Relaxed structures from a DFT study of the aqueous cleavage of the Si-N bond of Si(NH2)2F-NH2 (a cluster model of silicon nitride) by HF with H3O⁺; 3 further explicit waters, its parts already together

They can include metastable forms and fragments. Learned potentials proposed many of the starting structures.

The reactants' complex (2 F, 16 H, 3 N, 4 O and 1 Si atoms, charge +1, singlet), relaxed in B3LYP-D4 in a continuum of water:
26
pbc="F F F"
N 0.774 0.362 -3.198
Si 0.271 -0.905 -2.236
N 1.502 -1.504 -1.252
F -0.504 -1.957 -3.178
N -1.054 -0.491 -1.063
F -0.851 -2.25 1.089
O 0.258 -0.729 2.537
O -1.475 1.389 2.839
O 1.942 0.548 0.854
O -0.445 1.889 0.317
H 0.301 0.628 -4.059
H 1.43 1.07 -2.873
H 2.415 -1.693 -1.667
H 1.288 -2.192 -0.529
H -1.976 -0.414 -1.511
H -0.871 0.428 -0.584
H -0.354 -1.577 1.756
H 0.956 -0.286 1.975
H -0.386 -0.007 2.744
H -1.138 -1.199 -0.3
H -2.422 1.186 2.912
H -1.293 2.014 3.56
H 1.236 1.185 0.603
H 1.94 -0.099 0.116
H -0.663 2.758 -0.053
H -0.879 1.846 1.2

The products' complex (2 F, 16 H, 3 N, 4 O and 1 Si atoms, charge +1, singlet), relaxed in B3LYP-D4 in a continuum of water:
26
pbc="F F F"
N -2.119 0.403 0.013
Si -0.235 -0.061 -0.221
N -0.196 1.39 -1.564
F 1.417 -0.296 -0.53
N 2.119 -1.313 2.386
F 0.125 1.168 0.925
O -0.741 -1.176 -1.45
O -2.826 -0.549 -3.078
O 2.498 1.511 2.228
O -0.296 -1.207 1.086
H -0.01 -1.653 -1.866
H -2.247 1.348 0.389
H -0.915 1.291 -2.288
H 0.705 1.388 -2.051
H 2.799 -1.868 1.857
H 2.057 -1.681 3.341
H -2.668 0.343 -0.852
H -2.557 -0.235 0.683
H 2.423 -0.315 2.408
H 3.203 1.812 1.636
H 1.174 -1.355 1.911
H -2.021 -0.821 -2.571
H -2.508 0.117 -3.705
H -0.302 2.324 -1.157
H 1.683 1.524 1.683
H -0.561 -2.088 0.787

An intermediate (2 F, 16 H, 3 N, 4 O and 1 Si atoms, charge +1, singlet), relaxed in B3LYP-D4 in a continuum of water:
26
pbc="F F F"
N 2.302 -0.121 -1.202
Si 1.363 -0.833 0.307
N 0.099 -1.434 -0.673
F 1.314 0.677 0.928
N 0.539 -1.464 1.91
F 2.711 -1.664 0.71
O -1.938 2.08 1.134
O 0.726 1.918 -2.506
O -2.058 -0.372 2.355
O -1.538 0.881 -1.308
H 1.756 0.603 -1.718
H 2.566 -0.841 -1.883
H -0.574 -2.105 -0.306
H 0.246 -1.595 -1.669
H 0.445 -2.486 1.928
H 1.097 -1.218 2.735
H 3.177 0.329 -0.914
H -0.159 1.62 -2.19
H -0.414 -1.066 2.072
H -2.249 -0.267 3.299
H -2.77 2.576 1.135
H 0.689 1.843 -3.472
H -2.062 0.547 1.986
H -1.092 0.034 -1.066
H -2.327 0.63 -1.812
H -1.85 1.726 0.216

An intermediate (2 F, 16 H, 3 N, 4 O and 1 Si atoms, charge +1, singlet), relaxed in B3LYP-D4 in a continuum of water:
26
pbc="F F F"
N -0.637 2.846 0.007
Si 0.322 1.359 -0.796
N 0.648 0.678 0.982
F 0.027 1.998 -2.328
N 1.386 -0.037 -1.595
F 1.736 2.279 -0.634
O -1.088 0.37 -0.82
O -0.628 -3.345 1.241
O 1.636 -2.018 0.544
O -2.254 -1.166 1.079
H -0.105 3.336 0.734
H -0.862 3.55 -0.704
H -0.205 0.637 1.55
H 1.321 1.255 1.496
H 1.573 -0.837 -0.967
H 0.911 -0.421 -2.417
H -1.529 2.561 0.424
H -1.282 -2.603 1.162
H -1.576 0.387 -1.655
H 0.859 -2.578 0.804
H -1.88 -0.598 0.357
H 2.295 0.31 -1.917
H 2.389 -2.347 1.056
H 1.03 -0.287 0.977
H -0.911 -4.004 0.59
H -3.177 -1.325 0.832

An intermediate (2 F, 16 H, 3 N, 4 O and 1 Si atoms, charge +1, singlet), relaxed in B3LYP-D4 in a continuum of water:
26
pbc="F F F"
N -0.123 -0.179 2.443
Si 1.203 0.123 1.102
N 2.547 0.586 -0.179
F 2.317 0.299 2.285
N 0.852 -1.349 0.308
F 0.429 1.508 0.716
O -2.77 -0.448 1.411
O -2.735 0.983 -0.927
O 1.446 0.735 -2.851
O -0.788 -0.643 -1.979
H -0.166 0.604 3.104
H -1.089 -0.287 2.057
H 2.978 1.489 0.046
H 3.317 -0.093 -0.211
H 1.532 -1.773 -0.322
H -0.317 -0.967 -1.172
H 0.069 -1.014 3.008
H -3.549 0.924 -1.45
H 0.304 -2.074 0.769
H 0.594 0.274 -2.667
H -2.839 0.1 0.59
H -2.083 0.408 -1.395
H -3.421 -0.072 2.022
H 2.175 0.67 -1.149
H 1.195 1.635 -3.108
H -1.077 -1.439 -2.451

An intermediate (2 F, 16 H, 3 N, 4 O and 1 Si atoms, charge +1, singlet), relaxed in B3LYP-D4 in a continuum of water:
26
pbc="F F F"
N 1.527 0.472 0.166
Si 0.459 1.407 -0.866
N -1.267 1.337 -0.749
F 1.157 2.486 -1.884
N 0.459 2.847 0.493
F 0.49 0.188 -2.062
O 0.424 -3.411 0.507
O -2.128 -0.295 1.387
O 0.247 -1.19 1.771
O -0.06 -2.509 -1.995
H 2.135 0.984 0.807
H 2.103 -0.203 -0.34
H -1.751 0.871 -1.516
H -1.785 2.172 -0.481
H 1.4 3.21 0.679
H -0.1 3.656 0.198
H 0.242 -3.141 -0.433
H -0.273 -4.045 0.737
H 0.301 -2.108 1.308
H 0.078 2.546 1.397
H -1.867 0.31 0.637
H -2.465 0.288 2.085
H -0.73 -0.885 1.719
H 0.762 -0.519 1.148
H 0.148 -1.553 -2.032
H 0.493 -2.914 -2.68

An intermediate (2 F, 16 H, 3 N, 4 O and 1 Si atoms, charge +1, singlet), relaxed in B3LYP-D4 in a continuum of water:
26
pbc="F F F"
N -1.2 -0.286 -1.251
Si -0.439 -1.107 0.152
N -2.089 -1.151 1.184
F 0.325 -1.733 1.533
N 1.294 -1.172 -0.724
F -0.755 -2.659 -0.429
O -0.065 0.561 0.855
O 0.838 2.456 -0.657
O 1.176 0.789 3.161
O 0.444 1.085 -2.945
H -0.196 0.529 -2.39
H -1.809 0.494 -0.999
H -2.361 -0.223 1.524
H -2.875 -1.501 0.626
H 1.775 -0.267 -0.743
H 1.926 -1.832 -0.263
H -1.766 -0.924 -1.813
H 1.781 2.606 -0.49
H 0.428 0.613 1.732
H 2.026 0.322 3.192
H 0.279 1.314 0.258
H 1.208 -1.472 -1.699
H 1.395 1.714 3.355
H -2.016 -1.756 2.008
H 0.785 2.068 -1.572
H -0.106 1.533 -3.605

An intermediate (2 F, 16 H, 3 N, 4 O and 1 Si atoms, charge +1, singlet), relaxed in B3LYP-D4 in a continuum of water:
26
pbc="F F F"
N -0.872 0.353 1.734
Si 0.259 1.087 0.336
N 1.543 1.853 -0.912
F -0.152 2.636 0.862
N -1.06 1.011 -0.878
F 1.543 1.002 1.445
O 0.773 -0.605 -0.193
O -0.971 -2.455 -0.646
O 2.738 -1.843 1.033
O -3.071 -0.774 -0.412
H -0.474 0.516 2.664
H -1.802 0.782 1.728
H 2.363 2.239 -0.434
H 1.892 1.164 -1.586
H -0.772 0.647 -1.789
H -1.481 1.924 -1.051
H -1.019 -0.657 1.651
H -0.915 -2.835 -1.536
H 1.541 -1.045 0.288
H 3.318 -2.316 0.415
H 0.084 -1.324 -0.416
H -1.838 -1.967 -0.616
H 3.325 -1.233 1.508
H 1.131 2.615 -1.459
H -2.39 -0.043 -0.586
H -3.692 -0.733 -1.154
